Relaxed structures from a DFT study of interstitial H at the inversion domain boundary of the type IDB* on (10-10) in ZnO (P63mc)

They can include metastable forms and reference structures, such as a clean host or a free molecule. Learned potentials proposed many of the starting structures, and made any amorphous part.

A guest at one site (HO144Zn144, charge +1), relaxed in r2SCAN:
289
Lattice="9.7068 0 0 0 10.4233 0 0 0 33.7427" pbc="T T T"
H 9.702 3.111 0.163
O 3.231 3.191 0.86
O 6.478 3.191 0.86
Zn 3.24 5.176 0.89
Zn 6.469 5.176 0.89
O 0.001 8.396 0.87
O 3.245 8.403 0.866
O 6.464 8.403 0.866
Zn 0.001 10.379 0.878
Zn 3.247 10.375 0.882
Zn 6.462 10.375 0.882
Zn 0.001 5.363 0.951
O 0 3.301 1.107
O 1.615 0.59 1.802
O 4.854 0.602 1.808
O 8.094 0.59 1.802
Zn 4.854 2.578 1.817
O 1.65 5.834 1.842
O 4.855 5.799 1.815
O 8.059 5.834 1.842
Zn 1.636 7.818 1.833
Zn 4.855 7.778 1.825
Zn 8.073 7.818 1.833
Zn 1.722 2.539 1.906
Zn 7.985 2.538 1.909
O 1.627 3.225 3.712
O 4.854 3.216 3.671
O 8.081 3.225 3.713
Zn 1.628 5.206 3.724
Zn 4.854 5.198 3.703
Zn 8.081 5.207 3.724
O 1.62 8.434 3.687
O 4.854 8.43 3.674
O 8.089 8.434 3.687
Zn 1.618 10.406 3.708
Zn 4.854 10.407 3.695
Zn 8.091 10.406 3.708
O 0.001 0.624 4.611
O 3.238 0.621 4.61
O 6.471 0.621 4.61
Zn 0.001 2.595 4.644
Zn 3.253 2.593 4.649
Zn 6.455 2.593 4.65
O 0.001 5.831 4.619
O 3.246 5.833 4.627
O 6.463 5.833 4.627
Zn 0.001 7.806 4.628
Zn 3.242 7.807 4.628
Zn 6.467 7.807 4.628
Zn 0.001 0.013 6.511
Zn 3.238 0.012 6.51
Zn 6.471 0.012 6.51
O 0.001 3.247 6.489
O 3.241 3.247 6.492
O 6.468 3.247 6.492
Zn 0.001 5.227 6.518
Zn 3.24 5.228 6.521
Zn 6.469 5.228 6.521
O 0.001 8.457 6.479
O 3.238 8.457 6.48
O 6.471 8.457 6.48
O 1.619 0.622 7.402
O 4.854 0.621 7.405
O 8.09 0.622 7.402
Zn 1.62 2.651 7.411
Zn 4.854 2.65 7.421
Zn 8.089 2.651 7.411
O 1.619 5.834 7.408
O 4.854 5.835 7.415
O 8.09 5.834 7.408
Zn 1.619 7.863 7.405
Zn 4.854 7.863 7.409
Zn 8.089 7.863 7.405
Zn 1.619 0.657 9.383
Zn 4.855 0.653 9.386
Zn 8.09 0.657 9.383
O 1.619 2.684 9.366
O 4.854 2.681 9.373
O 8.09 2.684 9.366
Zn 1.619 5.872 9.387
Zn 4.855 5.873 9.393
Zn 8.09 5.872 9.387
O 1.619 7.898 9.362
O 4.855 7.9 9.365
O 8.09 7.898 9.362
O 0.001 0.053 10.282
O 3.236 0.053 10.284
O 6.474 0.053 10.284
Zn 0.001 3.286 10.284
Zn 3.236 3.286 10.287
Zn 6.473 3.286 10.286
O 0.001 5.265 10.284
O 3.236 5.265 10.286
O 6.473 5.265 10.286
Zn 0.001 8.498 10.282
Zn 3.236 8.497 10.284
Zn 6.474 8.497 10.284
O 0.001 2.656 12.15
O 0.001 7.868 12.148
O 3.237 7.868 12.15
O 6.473 7.868 12.15
Zn 0.001 0.682 12.162
Zn 3.237 0.683 12.163
Zn 6.473 0.683 12.163
O 3.236 2.656 12.152
O 6.473 2.656 12.152
Zn 0.001 5.894 12.163
Zn 3.236 5.894 12.165
Zn 6.473 5.894 12.165
O 1.619 0.046 13.079
O 4.855 0.046 13.079
O 8.091 0.046 13.079
Zn 1.618 3.28 13.085
Zn 4.855 3.28 13.086
Zn 8.091 3.28 13.085
O 1.618 5.258 13.08
O 4.855 5.258 13.08
O 8.091 5.258 13.08
Zn 1.619 8.492 13.085
Zn 4.855 8.492 13.085
Zn 8.091 8.492 13.085
O 1.619 2.646 14.948
O 4.855 2.646 14.949
O 8.09 2.646 14.948
O 1.619 7.859 14.948
O 4.855 7.859 14.948
O 8.09 7.859 14.948
Zn 1.619 0.67 14.951
Zn 4.855 0.67 14.951
Zn 8.09 0.67 14.951
Zn 1.619 5.882 14.952
Zn 4.855 5.882 14.952
Zn 8.09 5.882 14.952
O 0.001 0.039 15.879
O 3.237 0.039 15.879
O 6.472 0.039 15.879
Zn 0.001 3.273 15.879
Zn 3.237 3.273 15.88
Zn 6.473 3.273 15.88
O 0.001 5.251 15.879
O 3.237 5.251 15.879
O 6.473 5.251 15.879
Zn 0.001 8.485 15.88
Zn 3.237 8.485 15.88
Zn 6.472 8.485 15.88
Zn 0.001 0.665 17.745
Zn 3.237 0.665 17.746
Zn 6.472 0.665 17.746
O 0.001 2.642 17.746
O 3.237 2.643 17.747
O 6.473 2.643 17.747
Zn 0.001 5.878 17.744
Zn 3.237 5.877 17.745
Zn 6.472 5.877 17.745
O 0.001 7.855 17.748
O 3.237 7.855 17.748
O 6.472 7.855 17.748
O 1.619 0.037 18.68
O 4.855 0.038 18.68
O 8.09 0.037 18.68
Zn 1.619 3.272 18.671
Zn 4.855 3.272 18.671
Zn 8.091 3.272 18.671
O 1.619 5.249 18.678
O 4.855 5.249 18.678
O 8.091 5.249 18.678
Zn 1.619 8.484 18.673
Zn 4.855 8.484 18.674
Zn 8.09 8.484 18.673
Zn 1.619 0.666 20.542
Zn 4.855 0.667 20.542
Zn 8.091 0.666 20.542
O 1.617 2.644 20.543
O 4.855 2.645 20.545
O 8.092 2.644 20.543
Zn 1.618 5.879 20.54
Zn 4.855 5.879 20.54
Zn 8.091 5.879 20.54
O 1.619 7.857 20.547
O 4.855 7.857 20.547
O 8.091 7.857 20.547
O 0.001 0.042 21.481
O 3.237 0.042 21.48
O 6.473 0.042 21.48
Zn 0.001 3.279 21.459
Zn 3.235 3.28 21.455
Zn 6.474 3.28 21.455
O 0.001 5.253 21.479
O 3.236 5.253 21.476
O 6.473 5.253 21.476
Zn 0.001 8.491 21.462
Zn 3.237 8.492 21.461
Zn 6.473 8.492 21.461
Zn 0.001 0.665 23.347
Zn 3.236 0.665 23.347
Zn 6.473 0.665 23.347
O 0.001 2.644 23.339
O 3.233 2.644 23.334
O 6.477 2.644 23.334
Zn 0.001 5.878 23.344
Zn 3.234 5.881 23.34
Zn 6.475 5.881 23.34
O 0.001 7.857 23.343
O 3.236 7.86 23.342
O 6.474 7.86 23.342
Zn 1.618 3.251 24.232
Zn 4.855 3.257 24.212
Zn 8.091 3.251 24.232
Zn 1.618 8.46 24.24
Zn 4.855 8.46 24.238
Zn 8.091 8.46 24.24
O 1.619 0.064 24.272
O 4.855 0.065 24.27
O 8.091 0.064 24.272
O 1.619 5.276 24.266
O 4.855 5.282 24.257
O 8.09 5.276 24.266
Zn 1.618 0.013 26.226
Zn 4.855 0.014 26.224
Zn 8.091 0.013 26.226
O 1.618 3.199 26.216
O 4.855 3.203 26.189
O 8.092 3.199 26.216
Zn 1.62 5.231 26.22
Zn 4.855 5.234 26.211
Zn 8.089 5.231 26.22
O 1.618 8.409 26.222
O 4.855 8.412 26.22
O 8.092 8.409 26.222
Zn 0.001 2.582 27.095
Zn 3.249 2.586 27.076
Zn 6.461 2.586 27.077
O 3.239 5.823 27.144
O 6.471 5.823 27.144
Zn 0.001 7.796 27.114
Zn 3.238 7.803 27.112
Zn 6.472 7.803 27.112
O 0.001 0.605 27.16
O 3.236 0.608 27.155
O 6.474 0.608 27.155
O 0.001 5.815 27.152
O 0.002 3.173 29.013
O 3.275 3.206 28.97
O 6.436 3.206 28.97
Zn 0.001 5.156 28.998
Zn 3.249 5.183 28.997
Zn 6.461 5.183 28.997
O 0.001 8.395 29.016
O 3.235 8.4 29.013
O 6.475 8.4 29.013
Zn 0.001 10.365 29.007
Zn 3.241 10.369 29.003
Zn 6.469 10.369 29.003
Zn 1.681 2.559 29.823
Zn 8.029 2.559 29.824
Zn 4.855 2.55 29.929
O 1.618 5.767 29.946
O 8.092 5.767 29.947
Zn 1.62 7.744 29.915
Zn 8.09 7.744 29.915
Zn 4.855 7.775 29.935
O 1.616 0.584 29.96
O 4.855 0.574 29.951
O 8.094 0.584 29.96
O 4.855 5.797 29.955
O 1.637 3.167 31.761
O 4.855 3.167 31.808
O 8.075 3.166 31.762
Zn 4.855 5.147 31.808
Zn 1.616 5.164 31.813
Zn 8.094 5.164 31.813
O 1.627 8.333 31.808
O 8.083 8.333 31.808
O 4.855 8.385 31.816
Zn 1.679 10.283 31.793
Zn 8.031 10.283 31.793
Zn 4.855 10.361 31.812
Zn 0.003 2.26 32.042
O 0.002 0.489 32.702
O 3.235 0.567 32.749
O 6.475 0.567 32.749
Zn 3.244 2.54 32.744
Zn 6.467 2.54 32.744
Zn 0.001 7.753 32.747
O 0.002 5.754 32.778
O 3.235 5.76 32.752
O 6.475 5.76 32.752
Zn 3.252 7.738 32.755
Zn 6.458 7.738 32.755

A guest at one site (HO144Zn144, charge +1), relaxed in r2SCAN:
289
Lattice="9.7068 0 0 0 10.4233 0 0 0 33.7427" pbc="T T T"
H 0.001 3.898 0.845
O 0.001 2.933 0.864
O 3.225 3.179 0.873
O 6.484 3.179 0.873
Zn 3.238 5.159 0.873
Zn 6.471 5.159 0.873
Zn 0.001 5.985 0.879
O 0.001 8.25 0.872
O 3.267 8.406 0.851
O 6.442 8.406 0.851
Zn 0.001 10.294 0.874
Zn 3.266 10.381 0.857
Zn 6.443 10.381 0.857
O 1.614 0.498 1.812
O 8.095 0.498 1.812
O 4.855 0.598 1.817
Zn 4.855 2.575 1.816
O 1.65 5.839 1.831
O 4.855 5.78 1.81
O 8.06 5.84 1.831
Zn 4.855 7.753 1.821
Zn 1.719 2.454 1.873
Zn 7.991 2.454 1.873
Zn 1.723 7.867 1.88
Zn 7.986 7.867 1.88
O 1.62 3.19 3.667
O 4.855 3.201 3.674
O 8.089 3.19 3.667
Zn 1.621 5.17 3.702
Zn 4.855 5.179 3.698
Zn 8.088 5.17 3.702
O 1.623 8.416 3.724
O 4.855 8.407 3.673
O 8.086 8.416 3.724
Zn 1.62 10.391 3.735
Zn 4.855 10.389 3.695
Zn 8.089 10.391 3.735
O 0.001 0.609 4.623
O 3.243 0.607 4.617
O 6.466 0.607 4.617
Zn 0.001 2.581 4.629
Zn 3.247 2.58 4.635
Zn 6.462 2.58 4.635
O 0.001 5.798 4.608
O 3.236 5.806 4.614
O 6.473 5.806 4.614
Zn 0.001 7.769 4.646
Zn 3.254 7.778 4.647
Zn 6.455 7.778 4.647
Zn 3.24 0 6.517
Zn 6.469 0 6.517
O 0.001 3.23 6.475
O 3.236 3.23 6.479
O 6.473 3.23 6.479
Zn 0.001 5.21 6.517
Zn 3.238 5.21 6.518
Zn 6.472 5.21 6.518
O 0.001 8.44 6.485
O 3.241 8.443 6.487
O 6.468 8.443 6.487
Zn 0.001 10.42 6.523
O 1.621 0.607 7.406
O 4.855 0.611 7.409
O 8.089 0.607 7.406
Zn 1.618 2.636 7.407
Zn 4.855 2.639 7.411
Zn 8.091 2.636 7.407
O 1.619 5.821 7.405
O 4.855 5.82 7.408
O 8.091 5.821 7.405
Zn 1.621 7.851 7.412
Zn 4.855 7.85 7.42
Zn 8.088 7.851 7.412
Zn 1.62 0.65 9.389
Zn 4.855 0.651 9.391
Zn 8.09 0.65 9.389
O 1.619 2.677 9.36
O 4.855 2.679 9.363
O 8.091 2.677 9.36
Zn 1.619 5.861 9.388
Zn 4.855 5.859 9.392
Zn 8.09 5.861 9.388
O 1.62 7.888 9.365
O 4.855 7.886 9.371
O 8.09 7.888 9.365
O 0.001 0.046 10.283
O 3.237 0.046 10.285
O 6.473 0.046 10.285
Zn 0.001 3.278 10.284
Zn 3.236 3.278 10.285
Zn 6.474 3.278 10.285
O 0.001 5.257 10.284
O 3.236 5.257 10.285
O 6.474 5.257 10.285
Zn 0.001 8.49 10.286
Zn 3.236 8.49 10.288
Zn 6.473 8.49 10.288
O 0.001 2.651 12.148
O 3.237 2.651 12.149
O 6.473 2.651 12.149
O 0.001 7.863 12.15
Zn 0.001 0.677 12.165
Zn 3.237 0.677 12.167
Zn 6.473 0.677 12.167
Zn 0.001 5.889 12.166
Zn 3.237 5.888 12.167
Zn 6.473 5.888 12.167
O 3.236 7.862 12.152
O 6.473 7.862 12.152
O 1.619 0.041 13.08
O 4.855 0.041 13.08
O 8.091 0.042 13.08
Zn 1.619 3.275 13.087
Zn 4.855 3.275 13.087
Zn 8.091 3.275 13.087
O 1.619 5.253 13.08
O 4.855 5.253 13.08
O 8.091 5.253 13.08
Zn 1.618 8.487 13.088
Zn 4.855 8.487 13.088
Zn 8.091 8.487 13.088
O 1.619 2.644 14.948
O 4.855 2.644 14.948
O 8.09 2.644 14.948
O 1.619 7.855 14.949
O 4.855 7.855 14.949
O 8.09 7.855 14.949
Zn 1.619 0.667 14.954
Zn 4.855 0.667 14.954
Zn 8.09 0.667 14.954
Zn 1.619 5.878 14.954
Zn 4.855 5.878 14.954
Zn 8.09 5.878 14.954
O 0.001 0.037 15.879
O 3.237 0.037 15.879
O 6.473 0.037 15.879
Zn 0.001 3.271 15.883
Zn 3.237 3.271 15.883
Zn 6.473 3.271 15.883
O 0.001 5.248 15.88
O 3.237 5.248 15.879
O 6.473 5.248 15.879
Zn 0.001 8.483 15.883
Zn 3.237 8.482 15.883
Zn 6.473 8.482 15.883
Zn 0.001 0.665 17.747
Zn 3.237 0.665 17.748
Zn 6.473 0.665 17.748
O 0.001 2.642 17.748
O 3.237 2.642 17.748
O 6.473 2.642 17.748
Zn 0.001 5.876 17.748
Zn 3.237 5.876 17.748
Zn 6.473 5.876 17.748
O 0.001 7.854 17.748
O 3.237 7.854 17.748
O 6.473 7.854 17.748
O 1.619 0.038 18.679
O 4.855 0.038 18.679
O 8.09 0.038 18.679
Zn 1.619 3.272 18.676
Zn 4.855 3.272 18.676
Zn 8.09 3.272 18.676
O 1.619 5.249 18.679
O 4.855 5.249 18.679
O 8.09 5.249 18.679
Zn 1.619 8.484 18.676
Zn 4.855 8.484 18.676
Zn 8.09 8.484 18.676
Zn 1.619 0.669 20.543
Zn 4.855 0.669 20.543
Zn 8.091 0.669 20.543
O 1.619 2.647 20.547
O 4.855 2.647 20.548
O 8.091 2.647 20.547
Zn 1.619 5.88 20.544
Zn 4.855 5.88 20.544
Zn 8.091 5.88 20.544
O 1.619 7.858 20.547
O 4.855 7.858 20.547
O 8.091 7.858 20.547
O 0.001 0.044 21.478
O 3.237 0.044 21.477
O 6.473 0.044 21.477
Zn 0.001 3.282 21.465
Zn 3.237 3.282 21.464
Zn 6.473 3.282 21.464
O 0.001 5.256 21.479
O 3.237 5.256 21.479
O 6.473 5.256 21.479
Zn 0.001 8.494 21.464
Zn 3.236 8.494 21.463
Zn 6.473 8.494 21.463
Zn 0.001 0.672 23.345
Zn 3.236 0.672 23.344
Zn 6.473 0.672 23.344
O 0.001 2.651 23.344
O 3.236 2.651 23.343
O 6.473 2.651 23.343
Zn 0.001 5.882 23.347
Zn 3.236 5.883 23.346
Zn 6.473 5.883 23.346
O 0.001 7.861 23.342
O 3.236 7.862 23.341
O 6.474 7.862 23.341
Zn 1.619 3.255 24.242
Zn 4.855 3.255 24.239
Zn 8.091 3.255 24.242
Zn 1.619 8.467 24.239
Zn 4.855 8.468 24.234
Zn 8.091 8.467 24.239
O 1.619 0.07 24.264
O 4.855 0.071 24.261
O 8.091 0.07 24.264
O 1.619 5.282 24.267
O 4.855 5.282 24.265
O 8.09 5.282 24.267
Zn 1.619 0.031 26.22
Zn 4.855 0.032 26.217
Zn 8.091 0.031 26.22
O 1.619 3.213 26.222
O 4.855 3.214 26.218
O 8.091 3.213 26.222
Zn 1.619 5.242 26.223
Zn 4.855 5.242 26.221
Zn 8.091 5.242 26.223
O 1.618 8.425 26.219
O 4.855 8.426 26.212
O 8.091 8.425 26.219
O 0.001 0.623 27.149
O 3.238 0.626 27.144
O 6.472 0.626 27.144
Zn 0.001 2.602 27.113
Zn 3.239 2.605 27.111
Zn 6.471 2.605 27.111
O 3.237 5.836 27.149
O 6.472 5.836 27.149
Zn 0.001 7.817 27.11
Zn 3.239 7.816 27.103
Zn 6.47 7.816 27.103
O 0.001 5.837 27.151
O 0.001 3.21 29.011
O 3.243 3.213 29.008
O 6.467 3.213 29.008
Zn 0.001 5.183 28.999
Zn 3.242 5.187 29
Zn 6.468 5.187 29
O 0.001 8.419 29.012
O 3.242 8.425 28.998
O 6.468 8.425 28.998
Zn 0.001 10.394 28.999
Zn 3.24 10.398 28.994
Zn 6.47 10.399 28.994
O 1.62 0.605 29.94
O 4.855 0.6 29.943
O 8.09 0.605 29.94
Zn 1.627 2.582 29.906
Zn 4.855 2.577 29.925
Zn 8.083 2.582 29.906
O 1.62 5.802 29.949
O 4.855 5.814 29.95
O 8.09 5.802 29.949
Zn 1.63 7.777 29.894
Zn 4.855 7.792 29.916
Zn 8.079 7.777 29.894
O 1.612 3.182 31.813
O 4.855 3.198 31.812
O 8.098 3.182 31.813
Zn 1.624 5.161 31.799
Zn 4.855 5.174 31.8
Zn 8.085 5.161 31.799
O 1.653 8.406 31.783
O 4.855 8.404 31.802
O 8.056 8.406 31.783
Zn 1.653 10.379 31.78
Zn 4.855 10.38 31.793
Zn 8.056 10.379 31.78
Zn 0.001 2.445 32.608
Zn 0.001 7.859 32.611
O 3.243 0.591 32.747
O 6.467 0.591 32.747
Zn 3.243 2.566 32.731
Zn 6.467 2.566 32.731
O 0.001 5.832 32.72
Zn 3.251 7.758 32.727
Zn 6.459 7.758 32.727
O 0.001 0.492 32.751
O 3.232 5.783 32.755
O 6.478 5.783 32.755

A guest at one site (HO144Zn144, charge +1), relaxed in r2SCAN:
289
Lattice="9.7068 0 0 0 10.4233 0 0 0 33.7427" pbc="T T T"
Zn 0 5.198 0.846
Zn 3.244 5.206 0.842
Zn 6.463 5.206 0.842
O 0 3.216 0.879
O 3.245 3.227 0.853
O 6.463 3.227 0.853
O 0 8.432 0.871
O 3.235 8.433 0.867
O 6.472 8.433 0.867
Zn 0 10.407 0.861
Zn 3.235 10.407 0.856
Zn 6.472 10.407 0.856
Zn 1.642 2.588 1.744
Zn 8.065 2.588 1.744
O 1.616 0.616 1.82
O 4.854 0.608 1.806
O 8.092 0.616 1.82
Zn 4.854 2.583 1.77
O 1.621 5.817 1.791
O 4.854 5.825 1.801
O 8.087 5.817 1.791
Zn 1.62 7.794 1.775
Zn 4.854 7.803 1.783
Zn 8.087 7.794 1.775
O 4.854 3.213 3.647
Zn 1.638 5.208 3.644
Zn 8.069 5.208 3.644
O 1.631 3.218 3.667
O 8.076 3.218 3.667
Zn 4.854 5.194 3.657
O 1.623 8.41 3.665
O 4.854 8.421 3.666
O 8.084 8.41 3.665
Zn 1.642 10.373 3.664
Zn 4.854 10.394 3.66
Zn 8.065 10.373 3.664
Zn 0 2.468 4.269
O 0 0.595 4.623
O 3.237 0.599 4.612
O 6.47 0.599 4.612
Zn 3.26 2.566 4.572
Zn 6.448 2.566 4.572
O 0 5.811 4.565
O 3.238 5.808 4.604
O 6.47 5.808 4.604
Zn 0 7.806 4.574
Zn 3.244 7.782 4.59
Zn 6.463 7.782 4.59
O 3.254 3.227 6.434
O 6.453 3.227 6.434
Zn 0 5.406 6.44
Zn 3.233 5.216 6.487
Zn 6.474 5.216 6.487
O 0 8.408 6.461
O 3.247 8.414 6.463
O 6.46 8.414 6.463
Zn 0 10.386 6.505
Zn 3.263 10.381 6.481
Zn 6.445 10.381 6.481
O 0 3.371 6.95
O 1.629 0.542 7.409
O 8.079 0.542 7.409
O 4.854 0.608 7.4
Zn 1.793 2.507 7.417
Zn 7.915 2.507 7.417
Zn 4.854 2.636 7.394
O 1.626 5.828 7.402
O 4.854 5.78 7.406
O 8.082 5.828 7.401
Zn 4.854 7.808 7.397
Zn 1.633 7.863 7.406
Zn 8.074 7.863 7.406
H 0 3.699 7.868
O 4.854 2.67 9.348
Zn 1.617 0.603 9.41
Zn 4.854 0.639 9.382
Zn 8.09 0.603 9.41
O 1.622 2.638 9.367
O 8.086 2.638 9.367
Zn 4.854 5.832 9.386
Zn 1.624 5.861 9.388
Zn 8.083 5.861 9.388
O 1.62 7.884 9.36
O 4.854 7.86 9.353
O 8.088 7.884 9.36
O 0 0.02 10.3
O 3.246 0.025 10.287
O 6.461 0.025 10.287
Zn 0 3.232 10.319
Zn 3.237 3.26 10.296
Zn 6.47 3.26 10.296
O 0 5.217 10.258
O 3.232 5.237 10.283
O 6.475 5.237 10.283
Zn 0 8.463 10.294
Zn 3.247 8.467 10.288
Zn 6.461 8.467 10.288
O 0 7.83 12.148
O 3.237 7.841 12.147
O 6.47 7.841 12.147
Zn 0 0.648 12.191
Zn 3.239 0.654 12.176
Zn 6.468 0.654 12.176
O 0 2.623 12.166
O 3.237 2.628 12.152
O 6.47 2.628 12.152
Zn 0 5.856 12.157
Zn 3.237 5.868 12.171
Zn 6.47 5.868 12.171
O 1.622 0.015 13.085
O 4.854 0.019 13.086
O 8.085 0.015 13.085
Zn 1.624 3.254 13.102
Zn 4.854 3.254 13.099
Zn 8.083 3.254 13.102
O 1.616 5.23 13.074
O 4.854 5.231 13.08
O 8.091 5.23 13.074
Zn 1.619 8.46 13.093
Zn 4.854 8.465 13.096
Zn 8.089 8.46 13.093
O 1.618 7.833 14.949
O 4.854 7.834 14.95
O 8.089 7.833 14.949
Zn 1.62 0.643 14.967
Zn 4.854 0.646 14.967
Zn 8.088 0.643 14.967
O 1.619 2.621 14.954
O 4.854 2.623 14.952
O 8.088 2.621 14.954
Zn 1.617 5.857 14.958
Zn 4.854 5.857 14.962
Zn 8.09 5.857 14.958
O 0 0.015 15.882
O 3.236 0.015 15.884
O 6.471 0.015 15.884
Zn 0 3.249 15.894
Zn 3.236 3.251 15.895
Zn 6.471 3.251 15.895
O 0 5.227 15.878
O 3.234 5.228 15.878
O 6.473 5.228 15.878
Zn 0 8.461 15.891
Zn 3.236 8.461 15.892
Zn 6.472 8.461 15.892
O 0 7.834 17.75
Zn 0 0.645 17.758
Zn 3.236 0.645 17.76
Zn 6.471 0.645 17.76
O 0 2.623 17.752
O 3.236 2.623 17.753
O 6.471 2.623 17.753
Zn 0 5.857 17.755
Zn 3.235 5.857 17.755
Zn 6.472 5.857 17.755
O 3.236 7.834 17.75
O 6.472 7.834 17.75
O 1.618 0.019 18.682
O 4.854 0.019 18.683
O 8.09 0.019 18.682
Zn 1.618 3.254 18.688
Zn 4.854 3.254 18.688
Zn 8.089 3.254 18.688
O 1.618 5.231 18.68
O 4.854 5.231 18.679
O 8.089 5.231 18.68
Zn 1.618 8.465 18.686
Zn 4.854 8.465 18.686
Zn 8.089 8.465 18.686
Zn 1.618 0.652 20.554
Zn 4.854 0.652 20.555
Zn 8.089 0.652 20.554
O 1.618 2.63 20.551
O 4.854 2.63 20.552
O 8.089 2.63 20.551
Zn 1.618 5.864 20.551
Zn 4.854 5.864 20.551
Zn 8.089 5.864 20.551
O 1.618 7.842 20.551
O 4.854 7.842 20.551
O 8.089 7.842 20.551
O 0 0.028 21.481
O 3.236 0.028 21.481
O 6.472 0.028 21.481
Zn 0 3.266 21.476
Zn 3.236 3.266 21.476
Zn 6.471 3.266 21.476
O 0 5.24 21.479
O 3.236 5.24 21.479
O 6.471 5.24 21.479
Zn 0 8.477 21.476
Zn 3.236 8.477 21.476
Zn 6.471 8.477 21.476
O 0 2.637 23.347
O 3.236 2.637 23.347
O 6.471 2.637 23.347
O 0 7.849 23.347
O 3.236 7.849 23.348
O 6.471 7.849 23.348
Zn 0 0.657 23.355
Zn 3.236 0.657 23.355
Zn 6.471 0.657 23.355
Zn 0 5.87 23.353
Zn 3.236 5.869 23.353
Zn 6.471 5.869 23.353
O 1.618 0.058 24.267
O 4.854 0.058 24.267
O 8.089 0.058 24.267
Zn 1.618 3.241 24.252
Zn 4.854 3.241 24.253
Zn 8.089 3.241 24.252
O 1.618 5.269 24.264
O 4.854 5.269 24.264
O 8.089 5.269 24.264
Zn 1.618 8.453 24.254
Zn 4.854 8.453 24.254
Zn 8.089 8.453 24.254
Zn 1.618 0.029 26.23
Zn 4.854 0.029 26.231
Zn 8.089 0.029 26.23
O 1.618 3.213 26.224
O 4.854 3.213 26.225
O 8.09 3.213 26.224
Zn 1.618 5.242 26.227
Zn 4.854 5.242 26.227
Zn 8.09 5.242 26.227
O 1.618 8.424 26.225
O 4.854 8.424 26.226
O 8.089 8.424 26.225
O 0 0.63 27.147
O 3.236 0.63 27.148
O 6.472 0.63 27.148
Zn 0 2.609 27.125
Zn 3.235 2.609 27.124
Zn 6.472 2.609 27.124
O 0 5.842 27.143
O 3.235 5.842 27.143
O 6.472 5.842 27.143
Zn 0 7.821 27.127
Zn 3.236 7.822 27.127
Zn 6.472 7.822 27.127
O 0 3.231 29.011
O 3.234 3.231 29.01
O 6.473 3.231 29.01
Zn 0 5.205 29.004
Zn 3.235 5.205 29.003
Zn 6.472 5.205 29.003
O 0 8.443 29.012
O 3.235 8.443 29.012
O 6.472 8.443 29.012
Zn 0 10.417 29.008
Zn 3.235 10.417 29.009
Zn 6.472 10.417 29.009
O 1.617 0.625 29.947
O 4.854 0.625 29.945
O 8.09 0.625 29.947
Zn 1.617 2.603 29.927
Zn 4.854 2.602 29.92
Zn 8.09 2.603 29.927
O 1.618 5.837 29.94
O 4.854 5.838 29.935
O 8.09 5.837 29.94
Zn 1.618 7.815 29.929
Zn 4.854 7.816 29.927
Zn 8.09 7.815 29.929
O 1.615 3.229 31.811
O 4.854 3.23 31.802
O 8.092 3.229 31.811
Zn 1.618 5.207 31.793
Zn 4.854 5.208 31.788
Zn 8.089 5.207 31.793
O 1.617 8.44 31.812
O 4.854 8.442 31.809
O 8.091 8.44 31.812
Zn 1.616 10.417 31.801
Zn 4.854 10.418 31.8
Zn 8.091 10.417 31.801
O 3.234 0.62 32.749
O 6.473 0.62 32.749
Zn 0 2.597 32.725
Zn 3.239 2.596 32.711
Zn 6.468 2.596 32.711
O 0 5.831 32.741
O 3.237 5.834 32.735
O 6.47 5.834 32.735
Zn 0 7.809 32.727
Zn 3.236 7.812 32.723
Zn 6.471 7.812 32.723
O 0 0.621 32.754
